Relaxed structures from a DFT study of the asymmetric 78° grain boundary (-7 -4 5)/(-8 -1 -5) in θ-CuAl2

They can include metastable forms and reference structures, such as a clean host or a free molecule. Learned potentials proposed many of the starting structures, and made any amorphous part.

A form of the boundary (224 Al and 112 Cu atoms), relaxed in r2SCAN:
336
Lattice="9.7878 0 -0.0053 -2.9421 15.0123 -0.011 0.6083 5.9895 33.0252" pbc="T T T"
Al 6.129 9.998 0.008
Cu 4.935 4.663 0.126
Al 0.69 8.112 0.115
Al -0.56 10.642 0.436
Cu 4.994 14.057 0.415
Al 3.785 8.763 0.557
Al -0.568 13.709 0.588
Cu 8.011 8.415 0.73
Al 3.772 11.854 0.694
Cu 1.251 2.745 1.033
Al 2.526 14.378 1.029
Al 5.476 2.395 1.171
Al 6.865 12.5 1.155
Al 0.034 0.521 1.3
Cu 1.302 12.159 1.316
Al 8.566 3.061 1.587
Cu 4.339 6.484 1.596
Al 8.565 6.123 1.723
Al 3.126 1.191 1.757
Cu 7.361 0.837 1.898
Al 3.138 4.249 1.892
Al 1.879 6.781 2.147
Cu 7.403 10.242 2.196
Al 6.223 4.894 2.302
Al 1.849 9.903 2.332
Cu 0.665 4.562 2.459
Al 6.199 7.99 2.471
Al 4.955 10.563 2.741
Cu 0.705 13.954 2.8
Al -0.497 8.68 2.871
Al 4.965 13.615 2.943
Cu 3.746 8.312 3.06
Al -0.509 11.744 3.075
Cu 6.759 2.628 3.361
Al -1.761 14.285 3.398
Al 2.598 12.44 3.502
Al 1.211 2.318 3.569
Cu 6.831 12.067 3.687
Al 2.605 15.419 3.678
Cu 0.051 6.376 3.906
Al 4.287 2.948 3.958
Al 8.652 1.091 4.125
Al 4.321 6.007 4.091
Al 8.657 4.102 4.198
Cu 0.118 15.744 4.285
Al 7.368 6.636 4.453
Cu 3.15 10.192 4.475
Al 1.823 8.032 4.627
Al 1.958 4.82 4.657
Al 7.367 9.838 4.709
Cu 6.167 4.455 4.819
Al 5.025 8.523 5.229
Al 0.643 10.522 5.164
Cu 6.222 13.877 5.187
Cu -0.612 8.257 5.323
Al 4.972 11.696 5.346
Al 0.66 13.491 5.354
Cu 2.509 2.601 5.8
Al 3.788 14.215 5.837
Al 6.765 2.161 5.876
Al -1.697 12.234 5.912
Cu 2.54 12.014 6.028
Al -1.723 15.348 6.035
Al 0.027 2.856 6.32
Al 0.141 6.05 6.369
Cu 5.526 6.191 6.446
Al 1.515 15.919 6.39
Al 3.035 6.757 6.588
Al 4.572 3.745 6.658
Al 7.615 4.675 6.799
Al 7.261 8.016 6.794
Cu 5.648 15.725 6.766
Al 3.278 9.805 6.906
Cu -1.118 10.058 7.139
Al 0.877 8.542 7.199
Al 6.137 10.469 7.4
Al 2.088 4.348 7.549
Al 6.44 13.348 7.705
Cu 1.932 13.786 7.685
Cu 4.868 8.122 7.901
Al 0.938 11.335 7.889
Al 2.456 1.645 8.102
Al 3.92 12.182 8.102
Al -0.559 13.834 8.08
Cu -0.203 4.462 8.26
Al 4.192 14.903 8.547
Al 8.019 2.449 8.603
Cu 6.032 4.024 8.581
Cu 1.247 6.604 8.639
Al 6.77 6.377 8.737
Cu -2.529 15.468 8.773
Al 3.998 5.861 8.914
Al 2.699 8.607 9.123
Cu 6.904 8.944 9.165
Al -1.504 11.064 9.399
Al 1.633 15.572 9.413
Al 3.926 3.262 9.6
Al -0.486 8.293 9.589
Cu 2.513 11.077 9.823
Cu 5.325 13.095 9.923
Al 0.565 2.704 9.983
Cu 1.942 4.805 10.114
Al 5.037 10.474 10.054
Cu -1.932 13.409 10.205
Cu 2.903 13.506 10.231
Al -0.465 5.663 10.322
Al 0.599 12.769 10.393
Al 5.01 7.717 10.647
Al -0.741 15.593 10.683
Cu 3.725 15.825 10.848
Al 6.083 4.886 10.853
Cu 7.418 7.147 10.903
Al 1.831 7.108 11.219
Al 0.706 9.997 11.216
Al 6.211 15.165 11.165
Al 7.946 2.906 11.367
Cu 3.162 9.329 11.387
Cu 2.444 2.985 11.653
Al 7.389 9.486 11.679
Al 4.952 2.321 11.914
Al 3.701 5.162 11.942
Cu -1.091 11.642 11.857
Al 6.287 12.164 11.887
Cu 8.025 5.245 12.34
Al 3.068 11.71 12.257
Al 1.888 14.53 12.278
Cu 4.375 13.877 12.361
Al 0.701 4.574 12.531
Al -0.498 7.473 12.526
Al -1.216 13.928 12.832
Cu 3.718 7.523 12.866
Al -2.383 16.797 12.91
Al 5.031 9.709 13.042
Al 6.19 6.872 13.102
Cu 0.081 16.125 13.05
Cu -0.561 9.806 13.426
Al 4.336 16.199 13.407
Al 6.123 4.058 13.589
Al 1.914 9.154 13.627
Al 0.753 11.952 13.605
Cu 8.57 3.404 13.77
Cu 4.953 12.069 13.962
Al 3.026 3.49 14.089
Al 6.24 14.242 14.146
Al 1.861 6.356 14.171
Al 7.459 11.426 14.214
Cu 4.312 5.71 14.344
Cu 0.702 14.321 14.52
Al 8.528 5.79 14.74
Al 7.374 8.646 14.741
Al 3.167 13.691 14.683
Al 2.005 16.518 14.757
Cu 0.047 7.987 14.919
Cu 6.216 16.592 15.163
Al 4.263 8.065 15.303
Al 3.1 10.914 15.275
Al -1.1 15.961 15.311
Al 0.667 3.804 15.411
Cu 5.55 10.255 15.47
Cu 4.896 3.89 15.791
Al 0.005 10.349 15.844
Al -1.162 13.185 15.841
Al 7.383 3.238 16.002
Al 6.185 6.087 16.037
Cu 1.292 12.527 16.032
Cu 0.618 6.177 16.394
Al 5.516 12.622 16.384
Al 4.329 15.42 16.412
Al 3.125 5.581 16.597
Al 1.938 8.379 16.624
Cu 6.836 14.825 16.615
Cu 6.162 8.475 16.977
Al 1.269 14.915 16.972
Al 0.071 17.763 17.007
Al 8.615 7.817 17.168
Al 7.449 10.653 17.165
Cu 2.558 17.112 17.217
Cu 1.904 10.746 17.539
Al 6.787 17.198 17.598
Al 8.554 5.041 17.698
Al 4.354 10.088 17.734
Al 3.191 12.936 17.705
Cu 1.238 4.41 17.846
Cu 7.407 13.015 18.09
Al 5.449 4.484 18.251
Al 4.287 7.311 18.325
Al 0.08 12.356 18.268
Al -1.074 15.212 18.268
Cu 6.752 6.68 18.489
Cu 3.142 15.292 18.665
Al -0.005 9.576 18.795
Al 5.593 14.646 18.838
Al 1.214 6.76 18.862
Al 4.428 17.512 18.92
Cu 2.501 8.932 19.047
Cu -1.116 17.598 19.239
Al 6.701 9.049 19.404
Al 5.54 11.848 19.382
Al 1.331 16.944 19.42
Al 3.118 4.802 19.602
Cu 8.015 11.195 19.583
Al 1.264 14.13 19.907
Cu 7.373 4.877 19.958
Al 2.423 11.293 19.967
Al 9.837 4.205 20.098
Cu 3.736 13.479 20.143
Al 8.67 7.074 20.177
Al 7.952 13.529 20.483
Al 6.753 16.428 20.478
Cu 3.079 7.125 20.648
Al 5.566 6.471 20.731
Cu -0.571 15.757 20.669
Al 4.386 9.291 20.751
Al 1.167 8.837 21.121
Al 3.753 15.84 21.067
Al 2.502 18.681 21.095
Cu 8.545 9.359 21.152
Al 0.065 11.516 21.33
Cu 5.01 18.016 21.356
Cu 4.292 11.672 21.622
Al -0.492 18.096 21.642
Al 1.243 5.837 21.844
Al 6.748 11.004 21.793
Al 5.623 13.894 21.79
Cu 0.036 13.855 22.106
Cu 3.729 5.177 22.161
Al 1.371 16.116 22.155
Al 8.195 5.409 22.326
Al 2.444 13.285 22.362
Al 6.855 8.233 22.616
Al 7.919 15.339 22.686
Cu 4.551 7.496 22.778
Cu 9.386 7.593 22.804
Cu 5.512 16.197 22.894
Al 2.417 10.527 22.955
Al 6.889 18.297 23.026
Cu 2.129 7.907 23.086
Cu 4.941 9.925 23.186
Al 7.94 12.709 23.42
Al 3.528 17.74 23.409
Al 5.821 5.43 23.596
Al 8.958 9.938 23.61
Cu 0.55 12.058 23.844
Al 4.755 12.394 23.886
Al 3.456 15.141 24.095
Cu 9.983 5.533 24.236
Al 0.684 14.625 24.272
Cu 6.207 14.398 24.37
Cu 1.422 16.978 24.428
Al -0.565 18.553 24.406
Al 3.262 6.099 24.462
Cu 7.657 16.54 24.749
Al 8.013 7.168 24.928
Al 3.534 8.82 24.907
Al 4.998 19.356 24.906
Al 6.516 9.667 25.12
Cu 2.586 12.88 25.108
Cu 5.522 7.215 25.324
Al 1.014 7.654 25.304
Al 5.366 16.654 25.46
Al 1.317 10.532 25.609
Al 6.577 12.46 25.809
Cu 8.572 10.944 25.87
Al 4.176 11.197 26.103
Cu 1.806 5.277 26.243
Al 0.193 12.986 26.215
Al -0.161 16.327 26.21
Al 4.419 14.245 26.421
Al 2.882 17.257 26.351
Al 5.939 5.082 26.619
Cu 1.928 14.81 26.563
Al 7.313 14.952 26.64
Al 7.427 18.146 26.689
Al 9.177 5.653 26.974
Cu 4.914 8.988 26.981
Al 9.151 8.768 27.097
Al 0.689 18.84 27.133
Al 3.665 6.787 27.172
Cu 4.945 18.401 27.209
Al 6.794 7.511 27.655
Al 2.482 9.306 27.662
Cu 8.066 12.745 27.686
Cu 1.232 7.125 27.822
Al 6.811 10.48 27.845
Al 2.429 12.479 27.78
Cu 1.287 16.547 28.19
Al 0.087 11.164 28.3
Al 5.631 12.97 28.382
Al 5.496 16.182 28.352
Cu 4.304 10.81 28.534
Al 0.086 14.366 28.556
Cu 7.336 5.258 28.724
Al -1.203 16.9 28.811
Al 3.133 14.995 28.918
Al -1.198 19.911 28.883
Cu 7.403 14.626 29.103
Al 3.167 18.054 29.051
Al 4.849 5.583 29.331
Cu 0.623 8.934 29.322
Al 6.243 18.684 29.44
Al 4.856 8.562 29.507
Al 9.215 6.717 29.611
Cu 0.695 18.373 29.648
Al 7.963 9.257 29.933
Cu 3.708 12.69 29.949
Al 2.489 7.387 30.066
Al 7.951 12.321 30.137
Cu 6.749 7.047 30.209
Al 2.499 10.439 30.268
Al 1.255 13.012 30.538
Cu 6.789 16.439 30.55
Al 5.605 11.099 30.677
Al 1.231 16.108 30.707
Cu 0.051 10.76 30.813
Al 5.575 14.221 30.862
Al 4.316 16.753 31.117
Cu 0.093 20.165 31.111
Al -1.111 14.879 31.285
Al 4.328 19.811 31.252
Cu 3.115 14.518 31.413
Al -1.112 17.941 31.422
Cu 6.152 8.842 31.693
Al 7.42 20.481 31.709
Al 1.977 18.607 31.837
Al 0.589 8.502 31.854
Al 4.928 6.624 31.98
Cu 6.203 18.256 31.976
Al 3.682 9.148 32.315
Cu -0.557 12.587 32.279
Al 8.022 7.293 32.421
Al 3.669 12.239 32.452
Cu 2.46 6.945 32.594
Al 8.014 10.36 32.573
Al 6.764 12.89 32.894
Cu 2.519 16.338 32.883
Al 1.325 11.004 33.001
